Relaxed structures from a DFT study of these cases:
- HfCl4 adsorbed on a full inhibitor layer of butanethiol (bound by BuSH → C4H9S* + ½ H2; 5.6 per nm²) on bare TiN(100)
- the reaction HfCl4 → HfCl3* + Cl* at a full inhibitor layer of butanethiol (bound by BuSH → C4H9S* + ½ H2; 5.6 per nm²) on bare TiN(100)
- the reaction [C4H9S]* + HfCl4 → Cl* + [C4H9S]HfCl3 at a full inhibitor layer of butanethiol (bound by BuSH → C4H9S* + ½ H2; 5.6 per nm²) on bare TiN(100)
- HfCl4 adsorbed on a full inhibitor layer of butanethiol (bound by BuSH → C4H9S* + ½ H2; 5.6 per nm²), less one molecule per cell, on bare TiN(100)
- the reaction [C4H9S]* + HfCl4 → Cl* + [C4H9S]HfCl3 at a full inhibitor layer of butanethiol (bound by BuSH → C4H9S* + ½ H2; 5.6 per nm²), less one molecule per cell, on bare TiN(100)

They can include metastable forms and reference structures, such as a clean host or a free molecule. Learned potentials proposed many of the starting structures, and made any amorphous part.

A slab (C36ClH81N80S9Ti80), relaxed in r2SCAN+rVV10 with the first 80 atoms held:
287
Lattice="13.3585 0 0 0 13.3585 0 0 0 32.5" pbc="T T F"
N 0 0 6
N 6.679 0 6
Ti 4.676 0.668 6
Ti 11.355 0.668 6
N 2.672 1.336 6
N 9.351 1.336 6
Ti 0.668 2.004 6
Ti 7.347 2.004 6
N 5.343 2.672 6
N 12.023 2.672 6
Ti 3.34 3.34 6
Ti 10.019 3.34 6
N 1.336 4.008 6
N 8.015 4.008 6
Ti 6.011 4.676 6
Ti 12.691 4.676 6
N 4.008 5.343 6
N 10.687 5.343 6
Ti 2.004 6.011 6
Ti 8.683 6.011 6
N 0 6.679 6
N 6.679 6.679 6
Ti 4.676 7.347 6
Ti 11.355 7.347 6
N 2.672 8.015 6
N 9.351 8.015 6
Ti 0.668 8.683 6
Ti 7.347 8.683 6
N 5.343 9.351 6
N 12.023 9.351 6
Ti 3.34 10.019 6
Ti 10.019 10.019 6
N 1.336 10.687 6
N 8.015 10.687 6
Ti 6.011 11.355 6
Ti 12.691 11.355 6
N 4.008 12.023 6
N 10.687 12.023 6
Ti 2.004 12.691 6
Ti 8.683 12.691 6
Ti 0 0 8.112
Ti 6.679 0 8.112
N 4.676 0.668 8.112
N 11.355 0.668 8.112
Ti 2.672 1.336 8.112
Ti 9.351 1.336 8.112
N 0.668 2.004 8.112
N 7.347 2.004 8.112
Ti 5.343 2.672 8.112
Ti 12.023 2.672 8.112
N 3.34 3.34 8.112
N 10.019 3.34 8.112
Ti 1.336 4.008 8.112
Ti 8.015 4.008 8.112
N 6.011 4.676 8.112
N 12.691 4.676 8.112
Ti 4.008 5.343 8.112
Ti 10.687 5.343 8.112
N 2.004 6.011 8.112
N 8.683 6.011 8.112
Ti 0 6.679 8.112
Ti 6.679 6.679 8.112
N 4.676 7.347 8.112
N 11.355 7.347 8.112
Ti 2.672 8.015 8.112
Ti 9.351 8.015 8.112
N 0.668 8.683 8.112
N 7.347 8.683 8.112
Ti 5.343 9.351 8.112
Ti 12.023 9.351 8.112
N 3.34 10.019 8.112
N 10.019 10.019 8.112
Ti 1.336 10.687 8.112
Ti 8.015 10.687 8.112
N 6.011 11.355 8.112
N 12.691 11.355 8.112
Ti 4.008 12.023 8.112
Ti 10.687 12.023 8.112
N 2.004 12.691 8.112
N 8.683 12.691 8.112
Ti 4.685 0.689 10.25
Ti 11.354 0.669 10.229
Ti 0.665 1.997 10.222
Ti 7.309 2.016 10.228
N 5.345 2.66 10.223
Ti 3.39 3.307 10.242
Ti 5.986 4.631 10.216
Ti 12.643 4.655 10.216
Ti 2.007 5.997 10.212
Ti 8.706 6.001 10.228
N 13.35 6.68 10.242
Ti 11.324 7.333 10.212
Ti 4.664 7.367 10.219
Ti 0.696 8.711 10.23
Ti 7.355 8.696 10.218
N 12.029 9.35 10.24
Ti 3.32 10.01 10.232
Ti 10.025 10.042 10.217
Ti 6.016 11.363 10.231
Ti 12.688 11.373 10.226
N 10.69 12.031 10.245
Ti 8.699 12.671 10.242
N 0.013 0.002 10.256
N 6.687 0 10.259
N 2.677 1.327 10.259
N 9.341 1.342 10.26
N 12.018 2.666 10.258
Ti 10.03 3.355 10.251
N 1.337 3.997 10.257
N 8.015 4.01 10.264
N 4 5.343 10.259
N 10.68 5.343 10.272
N 6.679 6.672 10.251
N 2.667 8.001 10.265
N 9.346 8.021 10.265
N 5.341 9.358 10.252
N 1.333 10.695 10.258
N 8.02 10.685 10.274
N 4.015 12.018 10.29
Ti 2.025 12.679 10.269
Ti 1.294 3.993 12.249
N 5.954 4.655 12.224
N 1.924 5.959 12.242
Ti 6.677 6.7 12.238
Ti 13.34 6.68 12.217
Ti 12.032 9.365 12.23
Ti 0.011 0.01 12.272
N 4.685 0.658 12.306
N 11.346 0.671 12.267
Ti 9.374 1.327 12.256
N 0.689 2 12.27
N 7.34 2.033 12.274
N 3.403 3.363 12.323
N 12.693 4.682 12.311
N 8.669 6.033 12.334
N 4.728 7.375 12.257
N 11.357 7.378 12.309
N 7.287 8.657 12.258
N 3.29 9.972 12.277
N 10.069 10.049 12.251
N 6.069 11.38 12.269
N 12.675 11.363 12.294
Ti 2.745 1.372 12.432
N 10.009 3.329 12.408
Ti 7.987 4.021 12.366
Ti 3.993 5.316 12.353
Ti 2.689 7.97 12.367
Ti 9.363 8.015 12.385
N 0.663 8.656 12.364
Ti 5.345 9.371 12.387
Ti 8.046 10.637 12.361
Ti 4.005 11.962 12.361
N 2.028 12.693 12.404
N 8.696 12.682 12.366
Ti 6.677 13.347 12.373
Ti 12.022 2.666 12.481
Ti 10.68 5.35 12.473
Ti 1.325 10.674 12.499
Ti 10.681 12.042 12.547
Ti 5.483 2.628 12.964
S 3.512 6.643 14.474
S 6.731 4.29 14.56
S 8.945 9.092 14.553
S 5.117 10.514 14.565
S 6.644 0.967 14.652
S 2.939 2.077 14.72
S 12.624 2.343 14.732
H 6.836 7.955 14.72
H 12.261 9.748 14.703
Cl 10.732 5.645 14.797
S 1.068 10.815 14.846
H 0.221 8.562 14.934
S 10.917 12.285 14.871
H 1.598 5.237 15.004
H 1.303 0.407 15.19
C 13.195 9.534 15.256
H 8.54 12.186 15.336
H 10.458 3.189 15.353
H 8.164 7.027 15.447
C 7.719 8.023 15.374
H 3.182 9.334 15.369
C 2.179 6.002 15.536
H 4.739 13.188 15.577
C 2.199 0.735 15.722
C 11.189 2.544 15.839
H 1.506 6.837 15.758
C 4.163 9.566 15.789
H 2.872 13.234 15.769
H 4.69 8.622 15.93
C 9.447 12.062 15.934
C 5.715 0.108 15.967
H 10.76 1.552 15.973
H 8.5 3.773 16.098
H 6.259 12.535 16.142
C 7.415 3.828 16.181
H 9.478 11.022 16.265
H 7.052 2.829 16.412
H 11.111 8.277 16.549
H 3.377 4.568 16.591
H 6.875 9.545 16.629
C 7.284 8.535 16.741
C 12.867 9.509 16.741
H 9.045 0.615 16.848
C 2.744 5.431 16.828
H 12.582 7.376 16.806
H 1.202 2.109 17.018
H 12.204 4.059 16.96
H 6.008 5.264 16.968
H 12.332 10.429 17.004
H 3.347 11.159 16.964
C 1.813 1.207 17.111
H 5.016 1.827 17.056
H 6.457 7.897 17.081
C 12.046 8.281 17.118
C 4.007 10.296 17.106
C 9.455 12.999 17.135
C 5.601 0.918 17.248
C 11.642 3.142 17.162
C 6.978 4.834 17.246
H 1.015 4.262 17.306
H 7.685 5.67 17.272
H 3.389 6.182 17.301
H 0.446 9.52 17.31
H 0.081 13.321 17.342
H 4.975 10.684 17.442
H 9.17 9.22 17.514
H 10.485 13.174 17.467
H 6.598 1.244 17.562
H 2.709 1.491 17.673
H 12.335 2.446 17.651
H 9.887 4.265 17.662
C 1.641 5.016 17.793
C 8.366 8.539 17.809
H 2.512 8.918 17.806
H 1.571 12.539 17.807
C 1.032 0.133 17.863
H 8.826 7.545 17.872
H 7.645 12.165 17.948
H 0.987 5.875 17.991
C 10.492 3.467 18.107
H 3.997 13.095 18.085
H 9.837 2.595 18.209
C 3.433 9.379 18.181
C 8.653 12.42 18.295
C 4.973 0.125 18.391
H 4.136 8.555 18.358
H 6.061 3.463 18.614
C 6.857 4.213 18.635
C 11.761 8.213 18.612
H 9.113 11.475 18.602
H 5.592 12.604 18.6
H 2.846 3.616 18.921
H 7.78 3.679 18.888
H 11.171 7.33 18.867
H 11.205 9.093 18.947
C 2.189 4.47 19.103
H 7.346 9.935 19.116
H 8.111 0.954 19.21
H 12.69 8.174 19.187
C 7.805 8.944 19.165
C 0.789 0.507 19.319
H 2.431 10.916 19.337
H 0.253 1.457 19.397
H 11.654 4.769 19.392
H 5.666 5.836 19.438
C 8.574 0.004 19.487
H 4.174 1.813 19.498
C 10.986 3.907 19.479
H 7.034 8.243 19.493
C 3.155 10.111 19.487
H 2.771 5.229 19.634
C 4.825 0.95 19.662
C 6.554 5.254 19.703
H 1.388 4.137 19.766
H 7.387 5.953 19.812
H 0.2 13.105 19.837
H 9.572 0.229 19.871
H 1.734 0.622 19.855
H 8.581 8.973 19.934
H 4.069 10.56 19.885
H 5.791 1.328 20.002
H 11.544 3.106 19.969
H 10.16 4.19 20.135
H 2.754 9.438 20.248
H 7.99 12.932 20.303
H 4.393 0.358 20.471
H 6.372 4.795 20.677

A slab (C36Cl4H81HfN80S9Ti80), relaxed in r2SCAN+rVV10 with the first 80 atoms held:
291
Lattice="13.3585 0 0 0 13.3585 0 0 0 32.5" pbc="T T F"
N 0 0 6
N 6.679 0 6
Ti 4.676 0.668 6
Ti 11.355 0.668 6
N 2.672 1.336 6
N 9.351 1.336 6
Ti 0.668 2.004 6
Ti 7.347 2.004 6
N 5.343 2.672 6
N 12.023 2.672 6
Ti 3.34 3.34 6
Ti 10.019 3.34 6
N 1.336 4.008 6
N 8.015 4.008 6
Ti 6.011 4.676 6
Ti 12.691 4.676 6
N 4.008 5.343 6
N 10.687 5.343 6
Ti 2.004 6.011 6
Ti 8.683 6.011 6
N 0 6.679 6
N 6.679 6.679 6
Ti 4.676 7.347 6
Ti 11.355 7.347 6
N 2.672 8.015 6
N 9.351 8.015 6
Ti 0.668 8.683 6
Ti 7.347 8.683 6
N 5.343 9.351 6
N 12.023 9.351 6
Ti 3.34 10.019 6
Ti 10.019 10.019 6
N 1.336 10.687 6
N 8.015 10.687 6
Ti 6.011 11.355 6
Ti 12.691 11.355 6
N 4.008 12.023 6
N 10.687 12.023 6
Ti 2.004 12.691 6
Ti 8.683 12.691 6
Ti 0 0 8.112
Ti 6.679 0 8.112
N 4.676 0.668 8.112
N 11.355 0.668 8.112
Ti 2.672 1.336 8.112
Ti 9.351 1.336 8.112
N 0.668 2.004 8.112
N 7.347 2.004 8.112
Ti 5.343 2.672 8.112
Ti 12.023 2.672 8.112
N 3.34 3.34 8.112
N 10.019 3.34 8.112
Ti 1.336 4.008 8.112
Ti 8.015 4.008 8.112
N 6.011 4.676 8.112
N 12.691 4.676 8.112
Ti 4.008 5.343 8.112
Ti 10.687 5.343 8.112
N 2.004 6.011 8.112
N 8.683 6.011 8.112
Ti 0 6.679 8.112
Ti 6.679 6.679 8.112
N 4.676 7.347 8.112
N 11.355 7.347 8.112
Ti 2.672 8.015 8.112
Ti 9.351 8.015 8.112
N 0.668 8.683 8.112
N 7.347 8.683 8.112
Ti 5.343 9.351 8.112
Ti 12.023 9.351 8.112
N 3.34 10.019 8.112
N 10.019 10.019 8.112
Ti 1.336 10.687 8.112
Ti 8.015 10.687 8.112
N 6.011 11.355 8.112
N 12.691 11.355 8.112
Ti 4.008 12.023 8.112
Ti 10.687 12.023 8.112
N 2.004 12.691 8.112
N 8.683 12.691 8.112
Ti 4.694 0.655 10.213
Ti 11.374 0.672 10.219
N 2.678 1.337 10.233
Ti 0.652 1.996 10.208
Ti 7.364 2.023 10.242
Ti 10.022 3.32 10.247
Ti 5.996 4.662 10.244
Ti 12.7 4.686 10.223
N 10.681 5.346 10.24
Ti 1.981 6.005 10.24
Ti 8.664 6.025 10.211
Ti 4.682 7.335 10.241
Ti 11.337 7.372 10.222
Ti 0.678 8.689 10.224
Ti 7.329 8.678 10.237
Ti 3.332 10 10.232
Ti 10.024 10.033 10.221
Ti 12.676 11.345 10.23
Ti 6.027 11.357 10.223
Ti 2.019 12.666 10.203
Ti 8.674 12.699 10.245
N 6.685 0.013 10.268
N 9.362 1.331 10.278
N 5.342 2.666 10.273
N 12.026 2.681 10.26
Ti 3.339 3.361 10.255
N 1.329 4.001 10.274
N 8.016 4.016 10.277
N 3.993 5.346 10.281
N 6.672 6.668 10.274
N 13.343 6.692 10.266
N 2.674 7.998 10.273
N 9.337 8.032 10.262
N 5.335 9.353 10.27
N 12.025 9.35 10.264
N 1.331 10.686 10.264
N 8.02 10.683 10.269
N 4.019 12.004 10.257
N 10.683 12.037 10.268
N 0.012 13.341 10.261
N 4.622 0.62 12.246
N 11.446 0.694 12.249
Ti 2.692 1.334 12.212
N 0.713 1.935 12.239
Ti 10.678 5.347 12.222
N 8.725 6.055 12.242
N 2.079 12.698 12.223
N 7.421 2.039 12.298
N 5.939 4.64 12.311
N 12.651 4.743 12.29
N 1.905 5.98 12.295
N 11.276 7.341 12.28
N 4.725 7.372 12.279
N 0.718 8.71 12.263
N 7.276 8.652 12.296
N 3.273 9.979 12.293
N 10.076 10.059 12.253
N 12.631 11.33 12.298
N 6.072 11.386 12.256
N 8.619 12.667 12.298
Ti 6.668 0.04 12.368
Ti 9.391 1.336 12.388
Ti 5.345 2.666 12.384
Ti 12.064 2.666 12.372
N 3.324 3.327 12.444
N 10.036 3.346 12.422
Ti 1.276 4 12.366
Ti 8.024 4.024 12.391
Ti 3.971 5.334 12.4
Ti 6.692 6.646 12.38
Ti 13.324 6.723 12.366
Ti 2.684 7.983 12.372
Ti 9.329 8.058 12.366
Ti 12.031 9.34 12.375
Ti 5.337 9.367 12.379
Ti 1.332 10.707 12.37
Ti 8.025 10.683 12.374
Ti 4.031 11.98 12.356
Ti 10.684 12.054 12.377
Ti 0.035 13.318 12.366
S 10.278 0.116 14.499
S 6.054 1.469 14.526
S 13.326 2.995 14.529
S 7.671 5.414 14.546
S 3.566 6.694 14.534
S 12.912 8.175 14.542
S 8.925 9.491 14.508
S 4.924 10.787 14.515
S 0.975 12.178 14.492
H 3.894 0.415 14.719
H 12.073 5 14.915
H 1.348 5.922 15.1
H 8.062 12.709 15.088
H 10.392 3.242 15.161
H 5.525 4.566 15.236
H 10.709 7.439 15.239
H 6.749 8.683 15.18
H 2.747 9.948 15.153
H 12.149 11.455 15.22
C 4.58 0.906 15.423
H 3.515 2.779 15.453
C 12.313 4.122 15.529
C 8.988 12.905 15.64
C 2.29 6.023 15.651
C 11.666 7.605 15.746
C 7.705 8.843 15.691
C 3.698 10.107 15.675
C 13.111 11.623 15.717
C 6.474 4.749 15.751
C 11.042 3.437 16.02
H 2.608 5.021 15.953
H 8.068 7.864 16.011
H 4.065 9.124 15.981
H 4.903 0.125 16.115
H 6.854 3.78 16.085
H 12.012 6.644 16.13
H 0.097 10.658 16.095
H 9.32 11.952 16.059
C 3.867 2.023 16.169
H 2.002 0.969 16.283
H 8.432 1.521 16.259
H 12.645 0.241 16.416
H 11.304 2.453 16.426
H 12.931 4.466 16.362
H 1.744 7.902 16.519
H 11.076 9.517 16.536
H 7.109 10.728 16.531
H 5.908 6.657 16.55
H 3.03 11.949 16.551
C 8.758 0.585 16.726
H 10.106 5.257 16.712
H 4.573 2.529 16.836
C 12.978 12.643 16.838
C 6.272 5.696 16.925
C 2.122 6.933 16.86
C 11.506 8.58 16.904
C 7.537 9.782 16.877
C 3.51 11.021 16.878
C 2.687 1.479 16.968
H 1.528 3.298 17.038
C 10.282 4.239 17.074
H 9.705 0.798 17.234
H 9.289 3.792 17.203
H 6.8 13.218 17.233
H 3.107 7.117 17.302
H 12.497 8.821 17.305
H 8.524 10.015 17.294
H 4.493 11.297 17.279
H 0.605 12.823 17.28
H 7.238 5.886 17.41
H 4.329 4.944 17.455
H 0.198 6.218 17.497
H 11.031 11.999 17.485
H 9.647 7.766 17.627
H 5.67 8.962 17.555
H 1.701 10.095 17.583
H 3.053 0.718 17.667
C 1.932 2.556 17.73
C 7.723 0.142 17.752
C 1.194 6.363 17.928
C 12.016 12.189 17.928
C 5.285 5.147 17.952
C 10.641 8.006 18.022
C 6.659 9.184 17.97
C 2.684 10.371 17.982
H 1.548 5.37 18.227
H 1.092 2.136 18.289
H 7.057 2.134 18.273
H 5.645 4.18 18.324
H 7.077 8.221 18.283
H 3.161 9.43 18.282
H 12.355 11.23 18.336
H 8.078 12.596 18.26
H 2.585 3.073 18.44
C 10.992 4.263 18.42
H 11.999 4.686 18.359
H 11.074 7.057 18.358
H 11.567 0.821 18.662
C 7.44 1.237 18.769
H 11.086 3.252 18.824
H 4.676 7.057 18.786
H 0.7 8.245 18.894
H 10.12 9.921 18.908
H 6.098 11.064 18.902
H 2.001 12.197 18.937
H 10.436 4.878 19.132
C 5.062 6.093 19.125
C 11.89 13.209 19.05
C 1.085 7.257 19.157
C 10.514 8.948 19.212
C 6.517 10.095 19.182
C 2.513 11.268 19.2
H 8.355 1.521 19.297
H 6.705 0.927 19.516
H 12.849 0.003 19.552
H 2.062 7.399 19.626
H 7.489 10.28 19.647
H 3.484 11.535 19.627
H 5.996 6.288 19.657
H 11.488 9.12 19.678
H 4.349 5.679 19.841
H 11.165 12.895 19.805
H 0.414 6.825 19.903
H 5.864 9.653 19.939
H 9.849 8.54 19.976
H 1.929 10.775 19.98
Cl 7.955 4.393 20.586
Cl 10.945 2.293 21.636
Cl 11.185 6.102 21.691
Hf 9.807 4.271 21.954
Cl 9.053 4.289 24.124

A slab (C36Cl4H81HfN80S9Ti80), relaxed in r2SCAN+rVV10 with the first 80 atoms held:
291
Lattice="13.3585 0 0 0 13.3585 0 0 0 32.5" pbc="T T F"
N 0 0 6
N 6.679 0 6
Ti 4.676 0.668 6
Ti 11.355 0.668 6
N 2.672 1.336 6
N 9.351 1.336 6
Ti 0.668 2.004 6
Ti 7.347 2.004 6
N 5.343 2.672 6
N 12.023 2.672 6
Ti 3.34 3.34 6
Ti 10.019 3.34 6
N 1.336 4.008 6
N 8.015 4.008 6
Ti 6.011 4.676 6
Ti 12.691 4.676 6
N 4.008 5.343 6
N 10.687 5.343 6
Ti 2.004 6.011 6
Ti 8.683 6.011 6
N 0 6.679 6
N 6.679 6.679 6
Ti 4.676 7.347 6
Ti 11.355 7.347 6
N 2.672 8.015 6
N 9.351 8.015 6
Ti 0.668 8.683 6
Ti 7.347 8.683 6
N 5.343 9.351 6
N 12.023 9.351 6
Ti 3.34 10.019 6
Ti 10.019 10.019 6
N 1.336 10.687 6
N 8.015 10.687 6
Ti 6.011 11.355 6
Ti 12.691 11.355 6
N 4.008 12.023 6
N 10.687 12.023 6
Ti 2.004 12.691 6
Ti 8.683 12.691 6
Ti 0 0 8.112
Ti 6.679 0 8.112
N 4.676 0.668 8.112
N 11.355 0.668 8.112
Ti 2.672 1.336 8.112
Ti 9.351 1.336 8.112
N 0.668 2.004 8.112
N 7.347 2.004 8.112
Ti 5.343 2.672 8.112
Ti 12.023 2.672 8.112
N 3.34 3.34 8.112
N 10.019 3.34 8.112
Ti 1.336 4.008 8.112
Ti 8.015 4.008 8.112
N 6.011 4.676 8.112
N 12.691 4.676 8.112
Ti 4.008 5.343 8.112
Ti 10.687 5.343 8.112
N 2.004 6.011 8.112
N 8.683 6.011 8.112
Ti 0 6.679 8.112
Ti 6.679 6.679 8.112
N 4.676 7.347 8.112
N 11.355 7.347 8.112
Ti 2.672 8.015 8.112
Ti 9.351 8.015 8.112
N 0.668 8.683 8.112
N 7.347 8.683 8.112
Ti 5.343 9.351 8.112
Ti 12.023 9.351 8.112
N 3.34 10.019 8.112
N 10.019 10.019 8.112
Ti 1.336 10.687 8.112
Ti 8.015 10.687 8.112
N 6.011 11.355 8.112
N 12.691 11.355 8.112
Ti 4.008 12.023 8.112
Ti 10.687 12.023 8.112
N 2.004 12.691 8.112
N 8.683 12.691 8.112
Ti 4.695 0.656 10.212
Ti 11.373 0.671 10.22
N 2.678 1.336 10.233
Ti 0.653 1.998 10.208
Ti 7.363 2.023 10.243
Ti 10.023 3.322 10.247
Ti 5.997 4.662 10.245
Ti 12.7 4.685 10.223
N 10.681 5.346 10.24
Ti 1.982 6.005 10.24
Ti 8.664 6.024 10.212
Ti 4.681 7.335 10.242
Ti 11.338 7.372 10.221
Ti 0.677 8.689 10.226
Ti 7.329 8.678 10.237
Ti 3.333 10.001 10.231
Ti 10.023 10.033 10.223
Ti 12.677 11.345 10.231
Ti 6.027 11.357 10.224
Ti 2.018 12.665 10.203
Ti 8.675 12.7 10.245
N 6.686 0.012 10.268
N 9.361 1.332 10.279
N 5.342 2.667 10.273
N 12.026 2.68 10.261
Ti 3.339 3.361 10.255
N 1.33 4.002 10.273
N 8.016 4.015 10.278
N 3.994 5.346 10.282
N 6.671 6.669 10.273
N 13.344 6.691 10.265
N 2.672 7.999 10.273
N 9.337 8.031 10.262
N 5.336 9.352 10.27
N 12.024 9.351 10.265
N 1.331 10.684 10.264
N 8.019 10.684 10.269
N 4.019 12.005 10.256
N 10.683 12.036 10.269
N 0.011 13.342 10.261
N 4.623 0.62 12.245
N 11.446 0.694 12.25
Ti 2.692 1.334 12.212
N 0.714 1.934 12.237
Ti 10.678 5.347 12.222
N 8.725 6.055 12.243
N 2.079 12.699 12.223
N 7.42 2.039 12.3
N 5.942 4.642 12.312
N 12.651 4.743 12.289
N 1.907 5.981 12.294
N 11.276 7.34 12.278
N 4.725 7.371 12.279
N 0.717 8.709 12.268
N 7.277 8.653 12.295
N 3.274 9.98 12.292
N 10.075 10.058 12.257
N 12.631 11.329 12.297
N 6.072 11.386 12.258
N 8.62 12.668 12.298
Ti 6.667 0.04 12.368
Ti 9.391 1.336 12.389
Ti 5.346 2.667 12.384
Ti 12.064 2.667 12.372
N 3.324 3.328 12.444
N 10.038 3.346 12.423
Ti 1.278 3.999 12.366
Ti 8.022 4.025 12.395
Ti 3.972 5.336 12.4
Ti 6.692 6.645 12.378
Ti 13.324 6.723 12.366
Ti 2.684 7.982 12.371
Ti 9.327 8.059 12.368
Ti 12.031 9.339 12.375
Ti 5.336 9.367 12.378
Ti 1.332 10.707 12.37
Ti 8.025 10.681 12.373
Ti 4.032 11.98 12.356
Ti 10.683 12.055 12.378
Ti 0.036 13.317 12.366
S 10.282 0.12 14.503
S 6.051 1.473 14.529
S 13.333 2.993 14.525
S 3.57 6.698 14.537
S 8.921 9.49 14.513
S 4.923 10.788 14.516
S 0.977 12.172 14.491
S 7.677 5.412 14.553
S 12.903 8.166 14.55
H 3.889 0.42 14.723
H 12.051 4.979 14.922
H 1.348 5.941 15.107
H 8.071 12.698 15.084
H 5.532 4.56 15.24
H 10.691 7.444 15.24
H 6.743 8.684 15.182
H 2.745 9.955 15.16
H 12.149 11.456 15.219
H 10.397 3.23 15.276
C 4.575 0.913 15.426
H 3.499 2.78 15.449
C 12.334 4.118 15.54
C 8.993 12.903 15.641
C 2.291 6.036 15.656
C 11.649 7.596 15.748
C 7.698 8.843 15.695
C 3.697 10.113 15.68
C 13.113 11.613 15.714
C 6.479 4.748 15.757
H 2.602 5.033 15.961
H 8.059 7.864 16.017
H 4.062 9.13 15.988
H 4.897 0.135 16.122
C 11.099 3.413 16.096
H 6.861 3.781 16.097
H 11.983 6.631 16.128
H 0.094 10.643 16.084
H 9.329 11.953 16.063
C 3.861 2.032 16.169
H 2.006 0.963 16.306
H 8.415 1.514 16.257
H 12.976 4.489 16.342
H 12.659 0.228 16.427
H 11.394 2.425 16.466
H 5.905 6.658 16.548
H 1.773 7.926 16.518
H 11.091 9.517 16.537
H 7.097 10.729 16.526
H 3.04 11.96 16.551
C 8.742 0.579 16.726
H 4.569 2.547 16.826
C 12.989 12.627 16.842
H 10.171 5.201 16.877
C 6.269 5.698 16.927
C 2.129 6.95 16.863
C 11.499 8.571 16.908
C 7.527 9.786 16.878
C 3.513 11.03 16.88
C 2.69 1.488 16.981
H 1.508 3.293 17.031
H 9.68 0.798 17.249
C 10.407 4.187 17.217
H 6.794 13.162 17.187
H 3.112 7.115 17.316
H 12.492 8.792 17.318
H 8.513 10.024 17.295
H 4.498 11.299 17.282
H 0.62 12.799 17.28
H 9.442 3.708 17.422
H 4.322 4.949 17.445
H 7.231 5.89 17.418
H 0.179 6.295 17.475
H 11.044 11.983 17.494
H 9.617 7.797 17.613
H 5.663 8.958 17.555
H 1.692 10.131 17.587
C 7.693 0.119 17.729
H 3.068 0.741 17.688
C 1.929 2.569 17.732
C 5.275 5.149 17.947
C 1.175 6.398 17.916
C 12.031 12.17 17.933
C 10.61 8.021 18.02
C 6.648 9.194 17.974
C 2.681 10.389 17.985
H 6.947 2.091 18.212
H 1.491 5.388 18.202
H 1.099 2.149 18.307
H 5.632 4.181 18.319
H 12.208 4.687 18.349
H 7.072 8.238 18.303
H 3.144 9.44 18.281
H 12.372 11.21 18.337
H 8.058 12.588 18.256
H 2.583 3.107 18.425
H 11.019 7.067 18.373
C 11.228 4.227 18.5
H 11.574 0.795 18.675
C 7.34 1.21 18.729
H 4.665 7.057 18.79
H 11.399 3.217 18.882
H 0.746 8.282 18.909
H 10.136 9.967 18.863
H 6.082 11.087 18.873
H 2.035 12.225 18.947
C 5.05 6.09 19.123
C 11.91 13.187 19.06
C 1.084 7.273 19.16
C 10.486 8.986 19.193
C 6.491 10.119 19.172
C 2.528 11.284 19.207
H 8.225 1.525 19.289
H 10.723 4.795 19.281
H 6.588 0.879 19.449
H 12.876 13.346 19.547
H 2.058 7.366 19.647
H 3.503 11.53 19.635
H 5.984 6.284 19.655
H 11.453 9.13 19.684
H 7.456 10.305 19.652
H 4.336 5.674 19.839
H 11.2 12.864 19.824
H 0.383 6.857 19.887
H 9.784 8.621 19.946
H 5.823 9.69 19.923
H 1.933 10.801 19.985
Cl 8.075 4.385 20.403
Cl 10.977 6.301 21.845
Cl 7.525 7.79 21.862
Hf 8.732 5.84 22.06
Cl 8.331 4.888 24.114
